Relaxed structures from a DFT study of a 5-layer stack of MoS2 in AbA BcB CaC AcA BaB stacking; sites lettered from the bottom, anions in capitals

They can include metastable forms, forms that only their symmetry keeps from distorting, and reference structures, such as a clean host or a free molecule. Many lattices were held, and may come from another functional.

A free-standing sheet (5 Mo and 10 S atoms), relaxed in r2SCAN+rVV10:
15
Lattice="2.7463 -1.5856 0 2.7463 1.5856 0 0 0 43" pbc="T T F"
S 0 0 7.509
Mo 1.831 0 9.067
S 0 0 10.626
S 1.831 0 13.726
Mo 3.662 0 15.284
S 1.831 0 16.843
S 3.662 0 19.934
Mo 0 0 21.492
S 3.662 0 23.051
S 0 0 26.161
Mo 3.662 0 27.72
S 0 0 29.278
S 1.831 0 32.378
Mo 0 0 33.936
S 1.831 0 35.495

A free-standing sheet (5 Mo and 10 S atoms), relaxed in rev-vdW-DF2:
15
Lattice="2.7394 -1.5816 0 2.7394 1.5816 0 0 0 43" pbc="T T F"
S 0 0 7.597
Mo 1.826 0 9.167
S 0 0 10.74
S 1.826 0 13.758
Mo 3.653 0 15.329
S 1.826 0 16.901
S 3.653 0 19.918
Mo 0 0 21.49
S 3.653 0 23.063
S 0 0 26.103
Mo 3.653 0 27.676
S 0 0 29.247
S 1.826 0 32.265
Mo 0 0 33.838
S 1.826 0 35.408

A free-standing sheet (5 Mo and 10 S atoms), relaxed in optB86b-vdW:
15
Lattice="2.7376 -1.5805 0 2.7376 1.5805 0 0 0 43" pbc="T T F"
S 0 0 7.556
Mo 1.825 0 9.128
S 0 0 10.7
S 1.825 0 13.738
Mo 3.65 0 15.309
S 1.825 0 16.882
S 3.65 0 19.919
Mo 0 0 21.49
S 3.65 0 23.064
S 0 0 26.122
Mo 3.65 0 27.695
S 0 0 29.267
S 1.825 0 32.304
Mo 0 0 33.877
S 1.825 0 35.448

A free-standing sheet (5 Mo and 10 S atoms), relaxed in LDA:
15
Lattice="2.7023 -1.5602 0 2.7023 1.5602 0 0 0 43" pbc="T T F"
S 0 0 7.91
Mo 1.802 0 9.466
S 0 0 11.025
S 1.802 0 13.917
Mo 3.603 0 15.474
S 1.802 0 17.034
S 3.603 0 19.929
Mo 0 0 21.487
S 3.603 0 23.046
S 0 0 25.972
Mo 3.603 0 27.532
S 0 0 29.089
S 1.802 0 31.982
Mo 0 0 33.54
S 1.802 0 35.097
